Relaxed structures from a DFT study of OH adsorbed on Rh(111) precovered with 9.9 CO per nm²

They can include metastable forms and reference structures, such as a clean host or a free molecule. Learned potentials proposed many of the starting structures, and made any amorphous part.

A slab (C10HO11Rh64), relaxed in rev-vdW-DF2 with the first 32 atoms held:
86
Lattice="10.7803 0 0 -5.3901 9.336 0 0 0 22.5" pbc="T T F"
Rh 0 1.556 6
Rh 2.695 1.556 6
Rh 5.39 1.556 6
Rh 8.085 1.556 6
Rh -1.347 3.89 6
Rh 1.347 3.89 6
Rh 4.043 3.89 6
Rh 6.738 3.89 6
Rh -2.695 6.224 6
Rh 0 6.224 6
Rh 2.695 6.224 6
Rh 5.39 6.224 6
Rh -4.043 8.558 6
Rh -1.348 8.558 6
Rh 1.348 8.558 6
Rh 4.043 8.558 6
Rh 1.347 0.778 8.2
Rh 4.043 0.778 8.2
Rh 6.738 0.778 8.2
Rh 9.433 0.778 8.2
Rh 0 3.112 8.2
Rh 2.695 3.112 8.2
Rh 5.39 3.112 8.2
Rh 8.085 3.112 8.2
Rh -1.347 5.446 8.2
Rh 1.347 5.446 8.2
Rh 4.043 5.446 8.2
Rh 6.738 5.446 8.2
Rh -2.695 7.78 8.2
Rh 0 7.78 8.2
Rh 2.695 7.78 8.2
Rh 5.39 7.78 8.2
Rh 2.696 0.003 10.386
Rh 5.385 0.011 10.374
Rh 8.084 0.002 10.366
Rh 1.346 2.341 10.386
Rh 4.03 2.336 10.355
Rh 6.731 2.339 10.378
Rh -1.352 2.359 10.386
Rh 0 4.665 10.357
Rh 2.697 4.665 10.373
Rh 5.39 4.664 10.379
Rh 8.07 4.665 10.366
Rh -4.031 7 10.387
Rh -1.354 7.01 10.358
Rh 1.319 6.996 10.375
Rh 4.04 7.003 10.371
Rh 5.381 9.335 10.381
Rh 0.032 6.248 12.533
Rh 0.006 1.546 12.646
Rh 8.074 1.542 12.642
Rh 2.689 1.554 12.634
Rh 5.385 1.555 12.635
Rh -1.349 3.863 12.607
Rh 4.038 3.892 12.636
Rh -2.71 6.239 12.596
Rh 2.694 6.222 12.583
Rh 5.372 6.223 12.644
Rh -4.048 8.573 12.641
Rh 1.348 8.567 12.585
Rh 1.339 3.925 12.668
Rh 6.741 3.894 12.655
Rh -1.321 8.54 12.668
Rh 4.005 8.542 12.672
C 9.436 2.292 14.047
O -1.329 5.465 14.034
C 6.694 7.029 14.04
C 1.339 0.788 14.097
C 6.726 0.776 14.059
C 4.027 2.337 14.066
C 4.029 5.456 14.057
C 6.761 3.912 14.503
C 1.261 4.087 14.506
C -1.241 8.411 14.509
C 3.941 8.511 14.523
H -1.425 5.417 15.008
O 6.71 0.698 15.237
O 4.029 2.333 15.246
O -1.349 2.384 15.227
O 3.946 5.486 15.235
O -3.994 6.979 15.218
O 1.352 0.791 15.275
O 1.184 4.187 15.649
O 6.792 3.931 15.651
O -1.198 8.302 15.652
O 3.928 8.504 15.67

A slab (C10HO11Rh64), relaxed in rev-vdW-DF2 with the first 32 atoms held:
86
Lattice="10.7803 0 0 -5.3901 9.336 0 0 0 22.5" pbc="T T F"
Rh 0 1.556 6
Rh 2.695 1.556 6
Rh 5.39 1.556 6
Rh 8.085 1.556 6
Rh -1.347 3.89 6
Rh 1.347 3.89 6
Rh 4.043 3.89 6
Rh 6.738 3.89 6
Rh -2.695 6.224 6
Rh 0 6.224 6
Rh 2.695 6.224 6
Rh 5.39 6.224 6
Rh -4.043 8.558 6
Rh -1.348 8.558 6
Rh 1.348 8.558 6
Rh 4.043 8.558 6
Rh 1.347 0.778 8.2
Rh 4.043 0.778 8.2
Rh 6.738 0.778 8.2
Rh 9.433 0.778 8.2
Rh 0 3.112 8.2
Rh 2.695 3.112 8.2
Rh 5.39 3.112 8.2
Rh 8.085 3.112 8.2
Rh -1.347 5.446 8.2
Rh 1.347 5.446 8.2
Rh 4.043 5.446 8.2
Rh 6.738 5.446 8.2
Rh -2.695 7.78 8.2
Rh 0 7.78 8.2
Rh 2.695 7.78 8.2
Rh 5.39 7.78 8.2
Rh -0.004 4.681 10.344
Rh -0.009 0.023 10.394
Rh 2.694 0.005 10.378
Rh 5.384 0.009 10.365
Rh 8.079 0.002 10.377
Rh 1.355 2.329 10.362
Rh 4.04 2.331 10.384
Rh 6.735 2.332 10.379
Rh 9.421 2.331 10.364
Rh -2.69 4.659 10.395
Rh 2.674 4.661 10.391
Rh 5.387 4.673 10.38
Rh -1.347 7.005 10.357
Rh 1.345 7.008 10.36
Rh 4.048 7 10.367
Rh 6.729 7.003 10.375
Rh -0.005 6.229 12.484
Rh -0.001 1.525 12.609
Rh 5.391 1.561 12.633
Rh 8.086 1.552 12.644
Rh -1.359 3.918 12.607
Rh 1.359 3.926 12.602
Rh -4.027 8.544 12.643
Rh 4.035 8.542 12.618
Rh 2.693 1.557 12.652
Rh 4.051 3.888 12.656
Rh 6.727 3.884 12.657
Rh -2.674 6.239 12.652
Rh 2.681 6.245 12.669
Rh 5.386 6.227 12.655
Rh -1.34 8.54 12.652
Rh 1.34 8.547 12.678
O -0.004 3.153 14.043
C 5.376 9.287 14.029
C 5.378 3.149 14.106
C -2.673 4.715 14.053
C 2.666 4.702 14.055
C -2.655 7.745 14.112
C 2.501 7.677 14.142
C -0.019 9.276 14.09
C 2.635 1.575 14.502
C 8.107 1.563 14.496
C 5.365 6.234 14.511
H -0.007 3.256 15.018
O 10.747 0.019 15.21
O 2.58 4.637 15.232
O -2.587 4.657 15.231
O 5.378 3.113 15.283
O 2.579 7.725 15.313
O -2.672 7.764 15.288
O -0.033 9.331 15.267
O 2.588 1.593 15.649
O 8.136 1.578 15.643
O 5.356 6.232 15.657

A slab (C10HO11Rh64), relaxed in rev-vdW-DF2 with the first 32 atoms held:
86
Lattice="10.7803 0 0 -5.3901 9.336 0 0 0 22.5" pbc="T T F"
Rh 0 1.556 6
Rh 2.695 1.556 6
Rh 5.39 1.556 6
Rh 8.085 1.556 6
Rh -1.347 3.89 6
Rh 1.347 3.89 6
Rh 4.043 3.89 6
Rh 6.738 3.89 6
Rh -2.695 6.224 6
Rh 0 6.224 6
Rh 2.695 6.224 6
Rh 5.39 6.224 6
Rh -4.043 8.558 6
Rh -1.348 8.558 6
Rh 1.348 8.558 6
Rh 4.043 8.558 6
Rh 1.347 0.778 8.2
Rh 4.043 0.778 8.2
Rh 6.738 0.778 8.2
Rh 9.433 0.778 8.2
Rh 0 3.112 8.2
Rh 2.695 3.112 8.2
Rh 5.39 3.112 8.2
Rh 8.085 3.112 8.2
Rh -1.347 5.446 8.2
Rh 1.347 5.446 8.2
Rh 4.043 5.446 8.2
Rh 6.738 5.446 8.2
Rh -2.695 7.78 8.2
Rh 0 7.78 8.2
Rh 2.695 7.78 8.2
Rh 5.39 7.78 8.2
Rh 2.702 4.664 10.349
Rh 2.692 0 10.378
Rh 5.387 -0.001 10.374
Rh -1.352 2.346 10.368
Rh 1.319 2.325 10.393
Rh 4.04 2.336 10.356
Rh 6.751 2.326 10.397
Rh -2.696 4.671 10.375
Rh -0.007 4.671 10.379
Rh 5.387 4.669 10.356
Rh -4.044 7.004 10.378
Rh -1.356 7.007 10.367
Rh 1.341 7.005 10.379
Rh 4.035 7.03 10.393
Rh -5.383 9.331 10.364
Rh 2.682 9.333 10.368
Rh 4.034 3.894 12.479
Rh 0.026 1.574 12.6
Rh 8.06 1.569 12.592
Rh -2.69 6.222 12.603
Rh 0.007 6.219 12.635
Rh 4.04 8.526 12.6
Rh -4.036 8.553 12.639
Rh -1.344 8.555 12.605
Rh 2.713 1.568 12.694
Rh 5.364 1.564 12.682
Rh -1.353 3.891 12.656
Rh 1.372 3.906 12.661
Rh 6.717 3.906 12.686
Rh 2.692 6.194 12.66
Rh 5.388 6.201 12.696
Rh 1.343 8.56 12.655
O 9.433 0.778 14.04
C -1.364 7.01 14.029
C 1.403 2.394 14.075
C 6.671 2.368 14.074
C 1.401 5.413 14.116
C 4.014 6.924 14.075
C 4.032 1.064 14.166
C 6.464 5.298 14.171
C -1.381 3.879 14.507
C -4.077 8.573 14.49
C 1.341 8.587 14.505
H 9.434 0.779 15.021
O 1.279 2.34 15.248
O 6.796 2.295 15.247
O -1.395 7.025 15.21
O 3.998 7.058 15.248
O 4.037 0.944 15.332
O 1.355 5.44 15.292
O 6.571 5.357 15.337
O -4.118 8.595 15.637
O -1.392 3.853 15.654
O 1.361 8.609 15.653

A slab (C10HO11Rh64), relaxed in rev-vdW-DF2 with the first 32 atoms held:
86
Lattice="10.7803 0 0 -5.3901 9.336 0 0 0 22.5" pbc="T T F"
Rh 0 1.556 6
Rh 2.695 1.556 6
Rh 5.39 1.556 6
Rh 8.085 1.556 6
Rh -1.347 3.89 6
Rh 1.347 3.89 6
Rh 4.043 3.89 6
Rh 6.738 3.89 6
Rh -2.695 6.224 6
Rh 0 6.224 6
Rh 2.695 6.224 6
Rh 5.39 6.224 6
Rh -4.043 8.558 6
Rh -1.348 8.558 6
Rh 1.348 8.558 6
Rh 4.043 8.558 6
Rh 1.347 0.778 8.2
Rh 4.043 0.778 8.2
Rh 6.738 0.778 8.2
Rh 9.433 0.778 8.2
Rh 0 3.112 8.2
Rh 2.695 3.112 8.2
Rh 5.39 3.112 8.2
Rh 8.085 3.112 8.2
Rh -1.347 5.446 8.2
Rh 1.347 5.446 8.2
Rh 4.043 5.446 8.2
Rh 6.738 5.446 8.2
Rh -2.695 7.78 8.2
Rh 0 7.78 8.2
Rh 2.695 7.78 8.2
Rh 5.39 7.78 8.2
Rh -1.354 2.347 10.359
Rh 1.319 2.33 10.389
Rh 4.039 2.344 10.362
Rh 6.75 2.329 10.389
Rh -2.696 4.673 10.373
Rh -0.009 4.674 10.374
Rh 2.698 4.669 10.371
Rh 5.381 4.673 10.376
Rh -1.355 7.006 10.358
Rh 1.343 7.003 10.382
Rh 4.035 7.028 10.389
Rh 6.733 7.005 10.381
Rh -5.386 9.33 10.363
Rh -2.702 9.331 10.367
Rh -0.001 9.33 10.366
Rh 2.684 9.331 10.364
Rh 0.018 1.574 12.601
Rh 2.715 1.553 12.582
Rh 5.361 1.552 12.585
Rh 8.061 1.572 12.594
Rh 1.351 3.916 12.636
Rh 6.731 3.915 12.638
Rh -2.705 6.22 12.642
Rh -0.003 6.226 12.641
Rh 4.036 8.529 12.603
Rh -1.354 8.573 12.582
Rh -1.351 3.89 12.653
Rh 4.041 3.862 12.659
Rh 2.681 6.211 12.65
Rh 5.391 6.219 12.652
Rh -4.019 8.575 12.652
Rh 1.315 8.577 12.652
O 9.426 0.775 14.037
C 1.381 2.356 13.996
C 6.683 2.356 13.998
C -1.359 7.008 14.032
C 1.343 5.46 14.099
C 6.707 5.462 14.104
C 4.029 6.971 14.051
C -1.362 3.842 14.503
C 4.029 3.799 14.513
C -4.016 8.625 14.501
C 1.292 8.624 14.5
H 9.431 0.765 15.017
O 1.378 2.275 15.179
O 6.698 2.271 15.18
O -1.357 7.115 15.209
O 4.029 7.076 15.229
O 1.326 5.458 15.277
O 6.726 5.458 15.281
O -1.364 3.79 15.65
O -4.042 8.647 15.649
O 1.31 8.646 15.648
O 4.027 3.777 15.659
